Relaxed structures: I41/amd Mg2NF(001) on Fm-3m SrSe(100)

5 cells of Mg2NF(001) on 4 of SrSe(100), with [2-10] along [011]; the film is strained by −4.9% and −4.9% in the plane and +4.6% along its normal. The learned potential PET-MAD placed the film on the substrate, for up to three pairs of terminations. DFT then relaxed up to 6 Å on each side of the interface, with the rest of the substrate held and the rest of the film rigid, and the same atoms of each slab alone.

The interface (40 F, 80 Mg, 40 N, 24 Se and 24 Sr atoms), relaxed in r2SCAN+rVV10:
208
Lattice="8.8405 0 0 0 8.8405 0 0 0 51.2" pbc="T T F"
Se 0.001 0.004 6.676
Se 4.421 0.004 6.676
Se 0.001 4.425 6.676
Se 4.421 4.425 6.676
Sr 2.212 2.214 6.757
Sr 6.632 2.214 6.757
Sr 2.212 6.634 6.757
Sr 6.632 6.634 6.757
Sr 0.005 0.005 9.795
Sr 4.425 0.005 9.795
Se 2.211 2.214 9.82
Se 6.631 2.214 9.82
Sr 0.005 4.425 9.795
Sr 4.425 4.425 9.795
Se 2.211 6.634 9.82
Se 6.631 6.634 9.82
Se 0 0 12.931
Se 4.42 0 12.931
Sr 2.21 2.21 12.931
Sr 6.63 2.21 12.931
Se 0 4.42 12.931
Se 4.42 4.42 12.931
Sr 2.21 6.63 12.931
Sr 6.63 6.63 12.931
Sr 0 0 16.056
Sr 4.42 0 16.056
Se 2.21 2.21 16.056
Se 6.63 2.21 16.056
Sr 0 4.42 16.056
Sr 4.42 4.42 16.056
Se 2.21 6.63 16.056
Se 6.63 6.63 16.056
Se 8.84 8.835 19.091
Sr 2.223 2.213 19.165
Sr 6.609 2.229 19.185
Se 4.422 4.416 19.184
Se 8.839 4.42 19.214
Sr 2.234 6.604 19.191
Sr 6.614 6.621 19.171
Se 4.42 8.838 19.181
Sr 0.001 8.836 22.084
Se 2.188 2.113 22.24
Se 6.595 2.259 22.321
Sr 8.84 4.427 22.338
Se 2.26 6.565 22.331
Se 6.639 6.72 22.262
Sr 4.416 8.839 22.294
Sr 4.422 4.402 22.42
F 0.044 8.807 24.522
Mg 1.866 0.927 24.862
Mg 7.059 7.841 24.88
Mg 5.521 2.533 24.975
Mg 3.441 6.241 25.029
F 3.71 1.711 25.118
N 4.474 4.383 25.221
F 5.243 7.047 25.268
N 6.296 0.743 25.629
N 0.968 2.565 25.647
N 7.987 6.194 25.631
N 2.646 8.041 25.626
F 7.133 3.486 25.671
F 1.827 5.284 25.698
Mg 2.77 3.44 25.833
Mg 0.061 4.382 25.77
Mg 6.186 5.313 25.843
Mg 8.054 1.645 25.927
Mg 0.891 7.129 25.909
Mg 4.469 8.818 26.02
Mg 6.277 0.806 27.741
Mg 1.014 2.51 27.743
Mg 4.476 4.38 27.692
Mg 7.939 6.256 27.736
Mg 2.665 7.971 27.738
F 0.056 4.384 27.864
F 5.381 2.613 28.101
N 2.739 3.493 28.148
N 6.214 5.272 28.145
F 3.569 6.156 28.061
N 8.039 1.718 28.184
N 0.909 7.051 28.181
N 4.471 8.807 28.184
F 1.845 0.842 28.445
F 7.1 7.927 28.426
Mg 7.131 3.496 28.566
Mg 1.822 5.274 28.556
Mg 5.311 7.025 28.638
Mg 3.635 1.744 28.651
Mg 0.051 8.804 28.69
Mg 8.01 1.732 30.369
Mg 2.706 3.5 30.369
Mg 6.242 5.268 30.369
Mg 0.938 7.036 30.369
Mg 4.474 8.805 30.369
F 6.243 0.847 30.802
N 3.59 1.732 30.803
F 0.938 2.615 30.802
N 7.126 3.5 30.803
F 4.475 4.383 30.802
N 1.822 5.268 30.803
F 8.011 6.152 30.802
N 5.358 7.036 30.803
F 2.706 7.92 30.802
N 0.054 8.804 30.803
Mg 1.823 0.848 31.236
Mg 5.359 2.616 31.236
Mg 0.055 4.384 31.236
Mg 3.591 6.152 31.236
Mg 7.127 7.92 31.236
Mg 3.591 1.733 32.981
Mg 7.127 3.501 32.981
Mg 1.822 5.269 32.981
Mg 5.359 7.037 32.981
Mg 0.054 8.805 32.981
N 1.823 0.848 33.416
F 8.009 1.731 33.413
N 5.359 2.616 33.416
F 2.705 3.499 33.413
N 0.054 4.384 33.416
F 6.241 5.267 33.413
N 3.591 6.152 33.416
F 0.936 7.035 33.413
N 7.127 7.92 33.416
F 4.473 8.803 33.413
Mg 6.242 0.847 33.848
Mg 0.937 2.615 33.848
Mg 4.473 4.383 33.848
Mg 8.01 6.151 33.848
Mg 2.705 7.919 33.848
Mg 1.822 0.848 35.592
Mg 5.358 2.616 35.592
Mg 0.054 4.384 35.592
Mg 3.59 6.152 35.592
Mg 7.126 7.92 35.592
N 6.242 0.848 36.026
F 3.591 1.731 36.025
N 0.938 2.616 36.026
F 7.127 3.499 36.025
N 4.474 4.384 36.026
F 1.822 5.268 36.025
N 8.01 6.152 36.026
F 5.359 7.036 36.025
N 2.706 7.92 36.026
F 0.054 8.804 36.025
Mg 8.011 1.732 36.459
Mg 2.707 3.5 36.459
Mg 6.243 5.268 36.459
Mg 0.939 7.036 36.459
Mg 4.475 8.804 36.459
Mg 6.243 0.849 38.203
Mg 0.938 2.617 38.203
Mg 4.475 4.385 38.203
Mg 8.011 6.153 38.203
Mg 2.706 7.921 38.203
F 1.821 0.847 38.635
N 8.011 1.732 38.638
F 5.357 2.615 38.635
N 2.707 3.5 38.638
F 0.052 4.383 38.635
N 6.243 5.268 38.638
F 3.589 6.151 38.635
N 0.939 7.036 38.638
F 7.125 7.919 38.635
N 4.475 8.804 38.638
Mg 3.589 1.731 39.07
Mg 7.126 3.499 39.07
Mg 1.821 5.267 39.07
Mg 5.357 7.035 39.07
Mg 0.053 8.803 39.07
Mg 8.009 1.731 40.795
Mg 2.705 3.499 40.795
Mg 6.241 5.267 40.795
Mg 0.937 7.035 40.795
Mg 4.473 8.803 40.795
F 6.24 0.846 41.11
F 0.936 2.614 41.11
F 4.472 4.382 41.11
F 8.008 6.15 41.11
F 2.704 7.918 41.11
N 3.588 1.731 41.267
N 7.125 3.499 41.267
N 1.82 5.267 41.267
N 5.356 7.035 41.267
N 0.052 8.803 41.267
Mg 1.821 0.847 41.692
Mg 5.357 2.615 41.692
Mg 0.052 4.383 41.692
Mg 3.589 6.151 41.692
Mg 7.125 7.919 41.692
Mg 3.589 1.731 43.536
Mg 7.125 3.499 43.536
Mg 1.821 5.267 43.536
Mg 5.357 7.035 43.536
Mg 0.052 8.803 43.536
N 1.819 0.846 43.792
N 5.356 2.614 43.792
N 0.051 4.382 43.792
N 3.587 6.15 43.792
N 7.124 7.918 43.792
Mg 6.24 0.846 44.375
Mg 0.936 2.614 44.375
Mg 4.472 4.382 44.375
Mg 8.008 6.151 44.375
Mg 2.704 7.919 44.375
F 8.009 1.73 44.567
F 2.705 3.498 44.567
F 6.241 5.266 44.567
F 0.937 7.034 44.567
F 4.473 8.802 44.567

The strained slab of I41/amd Mg2NF(001) alone (40 F, 80 Mg and 40 N atoms), relaxed in r2SCAN+rVV10:
160
Lattice="8.8405 0 0 0 8.8405 0 0 0 33.6" pbc="T T F"
F 3.589 1.732 6.962
F 7.126 3.5 6.962
F 1.821 5.268 6.956
F 5.358 7.035 6.96
F 0.054 8.803 6.962
Mg 1.821 0.847 7.144
Mg 5.358 2.615 7.144
Mg 0.054 4.384 7.142
Mg 3.589 6.151 7.142
Mg 7.126 7.92 7.144
N 6.242 0.847 7.707
N 0.937 2.615 7.707
N 4.473 4.383 7.707
N 8.01 6.151 7.707
N 2.706 7.919 7.707
Mg 8.009 1.732 7.982
Mg 2.706 3.498 7.981
Mg 6.242 5.267 7.98
Mg 0.937 7.036 7.98
Mg 4.474 8.803 7.981
Mg 6.242 0.847 9.82
Mg 0.938 2.616 9.82
Mg 4.474 4.384 9.82
Mg 8.01 6.151 9.82
Mg 2.706 7.92 9.82
N 8.01 1.732 10.236
N 2.706 3.499 10.236
N 6.242 5.268 10.236
N 0.938 7.036 10.236
N 4.474 8.804 10.236
F 1.822 0.848 10.385
F 5.358 2.615 10.385
F 0.054 4.383 10.387
F 3.59 6.152 10.386
F 7.127 7.92 10.385
Mg 3.59 1.731 10.723
Mg 7.126 3.5 10.723
Mg 1.822 5.268 10.723
Mg 5.358 7.036 10.723
Mg 0.054 8.804 10.723
Mg 8.011 1.732 12.451
Mg 2.707 3.5 12.451
Mg 6.243 5.268 12.451
Mg 0.939 7.036 12.451
Mg 4.475 8.804 12.451
F 6.244 0.847 12.884
N 3.591 1.732 12.885
F 0.94 2.615 12.884
N 7.127 3.5 12.885
F 4.476 4.383 12.884
N 1.823 5.268 12.885
F 8.012 6.151 12.884
N 5.359 7.036 12.885
F 2.708 7.92 12.884
N 0.055 8.804 12.885
Mg 1.824 0.847 13.318
Mg 5.36 2.615 13.318
Mg 0.056 4.384 13.318
Mg 3.592 6.152 13.318
Mg 7.128 7.92 13.318
Mg 3.592 1.733 15.063
Mg 7.128 3.501 15.063
Mg 1.823 5.269 15.063
Mg 5.36 7.037 15.063
Mg 0.055 8.805 15.063
N 1.824 0.848 15.498
F 8.01 1.731 15.495
N 5.36 2.616 15.498
F 2.706 3.499 15.495
N 0.056 4.384 15.498
F 6.242 5.267 15.495
N 3.592 6.152 15.498
F 0.938 7.035 15.495
N 7.128 7.92 15.498
F 4.474 8.803 15.495
Mg 6.243 0.847 15.93
Mg 0.938 2.615 15.93
Mg 4.474 4.383 15.93
Mg 8.011 6.151 15.93
Mg 2.706 7.919 15.93
Mg 1.823 0.848 17.674
Mg 5.359 2.616 17.674
Mg 0.055 4.384 17.674
Mg 3.591 6.152 17.674
Mg 7.128 7.92 17.674
N 6.243 0.848 18.108
F 3.592 1.731 18.107
N 0.939 2.616 18.108
F 7.128 3.499 18.107
N 4.475 4.384 18.108
F 1.823 5.267 18.107
N 8.011 6.152 18.108
F 5.36 7.035 18.107
N 2.707 7.92 18.108
F 0.055 8.804 18.107
Mg 8.012 1.731 18.541
Mg 2.708 3.5 18.541
Mg 6.244 5.268 18.541
Mg 0.94 7.036 18.541
Mg 4.476 8.804 18.541
Mg 6.244 0.849 20.285
Mg 0.94 2.617 20.285
Mg 4.476 4.385 20.285
Mg 8.012 6.153 20.285
Mg 2.708 7.921 20.285
F 1.822 0.847 20.718
N 8.012 1.732 20.721
F 5.358 2.615 20.718
N 2.708 3.5 20.721
F 0.053 4.383 20.718
N 6.244 5.268 20.721
F 3.59 6.151 20.718
N 0.94 7.036 20.721
F 7.126 7.919 20.718
N 4.476 8.804 20.721
Mg 3.591 1.731 21.152
Mg 7.127 3.499 21.152
Mg 1.822 5.267 21.152
Mg 5.359 7.035 21.152
Mg 0.054 8.803 21.152
Mg 8.01 1.731 22.877
Mg 2.706 3.499 22.877
Mg 6.242 5.267 22.877
Mg 0.938 7.035 22.877
Mg 4.474 8.803 22.877
F 6.241 0.846 23.192
F 0.937 2.614 23.192
F 4.473 4.382 23.192
F 8.009 6.15 23.192
F 2.705 7.918 23.192
N 3.589 1.731 23.349
N 7.126 3.499 23.349
N 1.821 5.267 23.349
N 5.358 7.035 23.349
N 0.053 8.803 23.349
Mg 1.822 0.847 23.774
Mg 5.358 2.615 23.774
Mg 0.054 4.383 23.774
Mg 3.59 6.151 23.774
Mg 7.126 7.919 23.774
Mg 3.59 1.731 25.618
Mg 7.126 3.499 25.618
Mg 1.822 5.267 25.618
Mg 5.358 7.035 25.618
Mg 0.053 8.803 25.618
N 1.821 0.846 25.874
N 5.357 2.614 25.874
N 0.052 4.382 25.874
N 3.589 6.15 25.874
N 7.125 7.918 25.874
Mg 6.241 0.846 26.457
Mg 0.937 2.614 26.457
Mg 4.473 4.382 26.457
Mg 8.009 6.15 26.457
Mg 2.705 7.918 26.457
F 8.01 1.73 26.65
F 2.706 3.498 26.65
F 6.242 5.266 26.65
F 0.938 7.034 26.65
F 4.474 8.802 26.65
